Relaxed structures from a DFT study of the gas-phase addition MoOF4 + CH3OH → Mo(CH3O)(OH)F4

They can include metastable forms and fragments. Learned potentials proposed many of the starting structures.

A free molecule (1 C, 4 F, 4 H, 1 Mo and 2 O atoms, singlet), relaxed in ωB97X-D3(BJ):
12
pbc="F F F"
Mo 0.387 -0.559 0.723
C -1.4 0.782 -1.265
H -1.403 1.784 -0.808
H -2.395 0.533 -1.659
H -0.644 0.733 -2.064
O -1.068 -0.166 -0.271
F 0.334 1.231 1.243
F -0.422 -0.998 2.307
F 0.328 -2.344 0.296
F 1.305 -0.139 -0.873
O 2.099 -0.628 1.387
H 2.879 -0.228 0.982

The reactants' complex (1 C, 4 F, 4 H, 1 Mo and 2 O atoms, singlet), relaxed in ωB97X-D3(BJ):
12
pbc="F F F"
Mo 0.778 -0.356 1.151
F 2.456 -0.606 0.437
F 1.253 1.509 1.014
F 1.288 -0.769 2.842
F -0.853 0.329 1.715
O 0.142 -1.758 0.549
C -1.138 0.052 -1.416
H -1.175 -1.042 -1.48
H -1.197 0.488 -2.423
H -1.957 0.418 -0.779
O 0.134 0.387 -0.831
H 0.269 1.347 -0.78
